Relaxed structures: Na2HOBr

One point defect at a time was put into Na2HOBr: H vacancy; Li interstitial. The perfect cell has 30 atoms. Its lattice was held, and the atoms relaxed.

A neutral H vacancy in Na2HOBr (P21/m), 30-atom cell, spin-polarized, relaxed in r2SCAN:
29
Lattice="6.2247 -3.7459 -0.0258 -3.9954 0 -7.1004 6.2247 7.4918 -0.0258" pbc="T T T"
Na 0.696 0.944 -6.254
Na 0.668 4.675 -6.258
Na 6.996 4.681 -6.264
Br 3.761 -2.805 -5.688
Br 3.727 0.939 -5.687
Br 3.677 4.678 -5.7
H -0.554 -0.941 -5.073
H 5.657 2.824 -5.097
O 0.371 -0.943 -4.8
O 0.465 2.809 -4.805
O 6.583 2.816 -4.825
Na 2.382 -0.934 -3.804
Na 8.587 2.81 -3.829
Na 2.512 2.803 -3.701
Na 6.085 0.912 -3.386
Na -0.142 0.953 -3.357
Na 6.086 4.691 -3.365
O 8.083 0.933 -2.352
O 8.084 4.683 -2.363
O 1.859 0.936 -2.324
H 9.007 4.68 -2.086
H 2.776 0.906 -2.029
H 2.778 4.712 -2.038
Br 4.741 -0.937 -1.458
Br 4.736 2.807 -1.481
Br 4.727 6.558 -1.46
Na 1.456 -0.944 -0.889
Na 7.696 -0.935 -0.889
Na 7.68 2.813 -0.915

A neutral H vacancy in Na2HOBr (P21/m), 30-atom cell, spin-polarized, relaxed in PBEsol:
29
Lattice="6.2052 -3.7245 -0.0493 -3.9562 0 -7.1087 6.2052 7.4491 -0.0493" pbc="T T T"
Na 0.712 0.949 -6.271
Na 0.685 4.637 -6.276
Na 6.984 4.654 -6.312
Br 3.781 -2.79 -5.715
Br 3.746 0.934 -5.714
Br 3.691 4.652 -5.729
H -0.573 -0.927 -5.096
H 5.619 2.803 -5.145
O 6.558 2.8 -4.874
O 0.365 -0.937 -4.823
O 0.453 2.792 -4.822
Na 8.57 2.792 -3.872
Na 2.385 -0.927 -3.823
Na 2.516 2.787 -3.729
Na 6.075 0.895 -3.427
Na -0.133 0.959 -3.372
Na 6.078 4.665 -3.402
O 8.087 0.927 -2.383
O 8.088 4.657 -2.396
O 1.882 0.93 -2.331
H 2.818 4.683 -2.052
H 9.025 4.652 -2.119
H 2.816 0.903 -2.04
Br 4.721 -0.93 -1.475
Br 4.723 2.79 -1.51
Br 4.709 6.519 -1.486
Na 1.459 -0.939 -0.899
Na 7.68 -0.93 -0.923
Na 7.663 2.798 -0.949

A neutral H vacancy in Na2HOBr (P21/m), 30-atom cell, spin-polarized, relaxed in r2SCAN+D4:
29
Lattice="6.1935 -3.7376 -0.029 -3.9716 0 -7.0679 6.1935 7.4752 -0.029" pbc="T T T"
Na 0.697 0.942 -6.23
Na 0.669 4.664 -6.234
Na 6.965 4.671 -6.244
Br 3.748 -2.798 -5.663
Br 3.714 0.936 -5.662
Br 3.664 4.667 -5.675
H -0.552 -0.938 -5.056
H 5.628 2.818 -5.084
O 0.373 -0.941 -4.783
O 0.461 2.802 -4.787
O 6.553 2.81 -4.811
Na 2.377 -0.932 -3.785
Na 8.551 2.804 -3.813
Na 2.501 2.796 -3.687
Na 6.049 0.91 -3.378
Na 6.052 4.681 -3.357
Na -0.147 0.951 -3.346
O 8.044 4.673 -2.354
O 1.85 0.935 -2.313
O 8.043 0.93 -2.345
H 8.968 4.67 -2.076
H 2.768 0.906 -2.018
H 2.77 4.7 -2.028
Br 4.716 -0.935 -1.456
Br 4.713 2.801 -1.478
Br 4.702 6.543 -1.459
Na 1.451 -0.941 -0.883
Na 7.659 -0.933 -0.887
Na 7.644 2.807 -0.913

A neutral Li interstitial in Na2HOBr (P21/m), 30-atom cell, relaxed in r2SCAN:
31
Lattice="6.2247 -3.7459 -0.0258 -3.9954 0 -7.1004 6.2247 7.4918 -0.0258" pbc="T T T"
Na 0.902 4.625 -6.303
Na 0.85 0.904 -6.159
Na 7.109 4.583 -6.211
Br 3.799 0.934 -5.763
Br -2.391 0.877 -5.594
Br 3.845 4.579 -5.603
H 5.8 2.634 -5.23
H -0.445 2.868 -5.2
H -0.445 -1.008 -4.893
O 6.695 2.687 -4.867
O 0.438 2.814 -4.809
O 0.463 -0.986 -4.565
Na 2.705 -0.913 -3.98
Na 8.666 2.681 -3.827
Na 2.417 2.78 -3.788
Na 6.108 0.885 -3.377
Na -0.296 1.172 -3.366
Na 5.911 4.309 -3.422
Li 0.749 -1.012 -2.696
O 8.077 0.882 -2.351
O 1.707 0.629 -2.33
O 7.898 4.846 -2.324
H 8.85 4.743 -2.179
H 2.632 0.755 -2.079
H 2.761 4.632 -1.998
Br 4.733 6.516 -1.557
Br 4.627 2.678 -1.448
Br 4.77 -0.981 -1.31
Na 7.728 -1.001 -0.892
Na 7.663 2.787 -0.928
Na 1.92 -1.028 -0.512

A neutral Li interstitial in Na2HOBr (P21/m), 30-atom cell, relaxed in PBEsol:
31
Lattice="6.2052 -3.7245 -0.0493 -3.9562 0 -7.1087 6.2052 7.4491 -0.0493" pbc="T T T"
Na 0.921 4.597 -6.332
Na 7.096 4.565 -6.252
Na 0.862 0.893 -6.182
Br 3.831 0.936 -5.795
Br -2.355 0.875 -5.604
Br 3.858 4.551 -5.627
H 5.763 2.613 -5.276
H -0.463 2.857 -5.225
H -0.462 -1.004 -4.901
O 6.674 2.672 -4.919
O 0.435 2.798 -4.839
O 0.463 -0.98 -4.581
Na 2.734 -0.897 -4.006
Na 8.654 2.677 -3.868
Na 2.421 2.757 -3.806
Na 5.9 4.273 -3.45
Na 6.108 0.881 -3.417
Na -0.284 1.169 -3.378
Li 0.775 -1.01 -2.718
O 8.083 0.88 -2.381
O 7.902 4.807 -2.356
O 1.731 0.631 -2.348
H 8.866 4.728 -2.199
H 2.665 0.749 -2.075
H 2.803 4.601 -2.013
Br 4.739 6.477 -1.588
Br 4.603 2.651 -1.477
Br 4.729 -0.979 -1.348
Na 7.652 2.771 -0.962
Na 7.701 -0.993 -0.925
Na 1.885 -1.024 -0.509

A neutral Li interstitial in Na2HOBr (P21/m), 30-atom cell, relaxed in r2SCAN+D4:
31
Lattice="6.1935 -3.7376 -0.029 -3.9716 0 -7.0679 6.1935 7.4752 -0.029" pbc="T T T"
Na 0.899 4.615 -6.278
Na 7.072 4.577 -6.187
Na 0.848 0.899 -6.134
Br 3.785 0.932 -5.74
Br -2.378 0.875 -5.572
Br 3.828 4.567 -5.582
H 5.77 2.632 -5.215
H -0.444 2.859 -5.184
H -0.45 -1.005 -4.876
O 6.663 2.683 -4.85
O 0.438 2.807 -4.793
O 0.458 -0.983 -4.549
Na 2.702 -0.912 -3.958
Na 8.63 2.677 -3.811
Na 2.411 2.769 -3.769
Na 6.076 0.883 -3.369
Na -0.296 1.167 -3.355
Na 5.879 4.301 -3.41
Li 0.746 -1.009 -2.685
O 1.701 0.631 -2.32
O 8.041 0.88 -2.344
O 7.862 4.834 -2.318
H 8.812 4.731 -2.171
H 2.626 0.755 -2.068
H 2.754 4.621 -1.983
Br 4.707 6.504 -1.548
Br 4.606 2.67 -1.444
Br 4.748 -0.979 -1.31
Na 7.691 -1.002 -0.893
Na 7.626 2.782 -0.929
Na 1.909 -1.026 -0.509
